Relaxed point defects in HgGa4Sb4Te (R3m)

Each is one defect in a periodic cell, named by the atoms that it adds and removes. Nearby atoms may have rearranged, and its site needn't be the most stable one. Unless it was free, the lattice is the bulk crystal's, which may come from another functional.

One interstitial Mn atom (Ga28Hg7MnSb28Te7, charge +3, atomic moments summing to 3.9 μB), relaxed in r2SCAN:
71
Lattice="-8.7513 -7.5789 0 2.1878 -11.3683 0 0 -2.5263 18.0987" pbc="T T T"
Hg -2.333 -11.267 0.043
Hg -8.653 -7.502 0.02
Hg -2.194 -3.913 0.018
Hg -4.623 -15.28 0.128
Hg -6.347 -11.557 0.128
Hg -4.407 -7.6 0.057
Hg -0.061 -7.306 0.138
Sb -6.58 -18.938 2.73
Sb -2.203 -11.363 2.747
Sb -2.194 -3.782 2.73
Sb -4.378 -15.14 2.804
Sb -6.59 -11.361 2.803
Sb -4.389 -7.574 2.754
Sb -0.009 -7.586 2.812
Ga -6.549 -16.439 3.616
Ga -4.384 -12.617 3.621
Ga -0.004 -12.637 3.573
Ga -2.209 -8.856 3.608
Ga -6.576 -8.828 3.597
Ga -4.361 -5.061 3.594
Ga -0.023 -5.065 3.619
Sb -0.002 -12.622 6.229
Sb -6.569 -8.831 6.247
Sb -4.369 -5.042 6.245
Sb -6.564 -16.42 6.259
Sb -4.374 -12.62 6.264
Sb -2.193 -8.834 6.254
Sb 0.001 -5.039 6.263
Ga -4.361 -17.683 7.098
Ga -6.556 -13.899 7.1
Ga -2.176 -13.894 7.093
Ga -4.377 -10.101 7.105
Ga 0 -10.108 7.097
Ga -2.18 -6.313 7.099
Ga -0.001 -2.519 7.097
Sb -4.358 -17.676 9.75
Sb -2.191 -13.878 9.749
Sb 0.01 -10.1 9.749
Sb -6.551 -13.885 9.752
Sb -4.366 -10.093 9.756
Sb -2.173 -6.326 9.753
Sb 0.028 -2.506 9.751
Ga -2.168 -3.789 10.514
Ga -6.544 -18.939 10.602
Ga -4.362 -15.165 10.602
Ga -6.54 -11.373 10.604
Ga -2.171 -11.364 10.604
Ga -4.361 -7.579 10.612
Ga 0.027 -7.585 10.599
Sb -2.163 -3.797 13.231
Sb -6.536 -18.946 13.258
Sb -4.362 -15.155 13.261
Sb -6.538 -11.355 13.261
Sb -2.189 -11.375 13.262
Sb -4.347 -7.597 13.268
Sb 0.021 -7.594 13.258
Ga -2.194 -16.459 14.098
Ga -6.535 -16.435 14.088
Ga -4.364 -12.65 14.102
Ga 0.019 -12.606 14.091
Ga -2.151 -8.865 14.103
Ga -6.539 -8.844 14.105
Ga 0.067 -5.088 14.094
Mn -0.003 -15.147 16.098
Te -6.599 -16.452 16.735
Te -4.447 -12.602 16.74
Te -2.236 -8.892 16.74
Te -6.519 -8.816 16.741
Te -2.268 -16.442 16.774
Te -0.019 -12.541 16.77
Te 0.073 -5.089 16.772

One interstitial Mn atom (Ga28Hg7MnSb28Te7, charge +1, atomic moments summing to 3.9 μB), relaxed in r2SCAN:
71
Lattice="-8.7513 -7.5789 0 2.1878 -11.3683 0 0 -2.5263 18.0987" pbc="T T T"
Hg -2.213 -3.814 0
Hg -0.053 -0.083 0.003
Mn -6.677 -6.181 1.439
Sb -6.6 -11.34 2.707
Sb -2.193 -11.339 2.686
Sb -0.011 -7.533 2.713
Sb -2.2 -3.789 2.722
Sb -6.601 -18.922 2.797
Sb -4.402 -15.143 2.794
Sb -4.396 -7.541 2.766
Ga -0.076 -12.665 3.614
Ga -4.385 -12.552 3.575
Ga -6.568 -8.859 3.639
Ga -2.133 -8.851 3.596
Ga -0.001 -5.035 3.611
Ga -6.612 -16.372 3.676
Ga -4.361 -5.009 3.672
Sb -4.38 -12.642 6.237
Sb -6.571 -16.424 6.307
Sb -0.001 -12.617 6.264
Sb -6.567 -8.841 6.288
Sb -2.204 -8.826 6.251
Sb -4.374 -5.05 6.308
Sb 0.002 -5.046 6.261
Ga -4.362 -17.696 7.145
Ga -6.554 -13.899 7.125
Ga -2.178 -13.892 7.123
Ga -4.363 -10.127 7.118
Ga -0.013 -10.101 7.129
Ga -2.164 -6.317 7.135
Ga 0.004 -2.535 7.127
Sb -4.374 -17.676 9.797
Sb -6.561 -13.891 9.783
Sb -2.184 -13.883 9.783
Sb -4.373 -10.11 9.781
Sb -0.014 -10.094 9.789
Sb -2.174 -6.313 9.789
Sb -0.001 -2.517 9.784
Ga -6.563 -18.944 10.627
Ga -4.359 -15.156 10.644
Ga -6.554 -11.379 10.633
Ga -4.353 -7.587 10.623
Ga -2.175 -3.794 10.639
Ga -2.177 -11.376 10.656
Ga 0.019 -7.584 10.658
Sb -6.576 -18.929 13.289
Sb -4.368 -15.148 13.31
Sb -6.554 -11.374 13.296
Sb -2.172 -11.378 13.319
Sb -4.327 -7.565 13.285
Sb 0.01 -7.575 13.323
Sb -2.179 -3.791 13.304
Ga -6.534 -8.823 14.007
Ga -2.171 -16.424 14.148
Ga -6.539 -16.423 14.154
Ga 0.03 -12.656 14.157
Ga -4.354 -12.633 14.161
Ga -2.158 -8.869 14.158
Ga 0.015 -5.053 14.155
Te -6.591 -8.973 16.683
Te -6.558 -16.427 16.794
Te -2.195 -16.442 16.791
Te -4.376 -12.635 16.804
Te 0.005 -12.643 16.802
Te -2.182 -8.856 16.803
Te -0.02 -5.099 16.8
Hg -4.37 -17.732 18.015
Hg -6.554 -13.899 18.086
Hg -2.188 -13.906 18.062
Hg -4.353 -10.114 18.087
Hg 0.017 -10.119 18.086

One interstitial Mn atom (Ga28Hg7MnSb28Te7, charge +2, atomic moments summing to 4.5 μB), relaxed in r2SCAN:
71
Lattice="-8.7513 -7.5789 0 2.1878 -11.3683 0 0 -2.5263 18.0987" pbc="T T T"
Hg -2.309 -11.292 0.042
Hg -8.658 -7.52 0.034
Hg -2.197 -3.916 0.031
Hg -4.64 -15.294 0.147
Hg -6.338 -11.57 0.139
Hg -4.422 -7.611 0.073
Hg -0.079 -7.303 0.153
Sb -6.584 -18.936 2.75
Sb -2.197 -3.777 2.748
Sb -4.382 -15.139 2.823
Sb -6.588 -11.357 2.815
Sb -2.204 -11.362 2.757
Sb -4.39 -7.571 2.771
Sb -0.012 -7.58 2.828
Ga -6.549 -16.44 3.627
Ga -4.378 -12.618 3.63
Ga -0.003 -12.636 3.59
Ga -2.205 -8.859 3.617
Ga -6.572 -8.829 3.608
Ga -4.358 -5.061 3.607
Ga -0.016 -5.061 3.628
Sb -0.008 -12.617 6.25
Sb -6.572 -16.417 6.275
Sb -4.377 -12.618 6.278
Sb -6.577 -8.828 6.262
Sb -2.203 -8.834 6.269
Sb -4.376 -5.039 6.261
Sb -0.007 -5.038 6.277
Ga -4.362 -17.684 7.106
Ga -6.554 -13.899 7.106
Ga -2.175 -13.896 7.103
Ga -4.379 -10.104 7.115
Ga -0.002 -10.108 7.109
Ga -2.181 -6.317 7.108
Ga -0.001 -2.522 7.105
Sb -4.368 -17.672 9.764
Sb -6.558 -13.883 9.764
Sb -2.196 -13.878 9.765
Sb -4.372 -10.091 9.772
Sb 0.001 -10.098 9.767
Sb -2.18 -6.324 9.768
Sb 0.021 -2.505 9.765
Ga -2.167 -3.792 10.528
Ga -6.546 -18.941 10.611
Ga -4.363 -15.165 10.612
Ga -6.539 -11.374 10.613
Ga -2.173 -11.368 10.615
Ga -4.363 -7.58 10.617
Ga 0.027 -7.586 10.612
Sb -6.538 -18.938 13.272
Sb -4.365 -15.146 13.277
Sb -2.196 -11.367 13.278
Sb -6.541 -11.348 13.276
Sb -4.352 -7.589 13.278
Sb 0.016 -7.584 13.275
Sb -2.17 -3.785 13.251
Ga -2.193 -16.452 14.11
Ga -6.534 -16.43 14.099
Ga -4.364 -12.646 14.123
Ga 0.021 -12.6 14.099
Ga -2.151 -8.86 14.116
Ga -6.536 -8.84 14.119
Ga 0.066 -5.079 14.112
Mn -0.014 -15.155 16.138
Te -6.613 -16.46 16.75
Te -2.284 -16.459 16.793
Te -4.442 -12.609 16.764
Te -0.011 -12.535 16.781
Te -2.252 -8.894 16.757
Te -6.529 -8.822 16.76
Te 0.073 -5.099 16.792
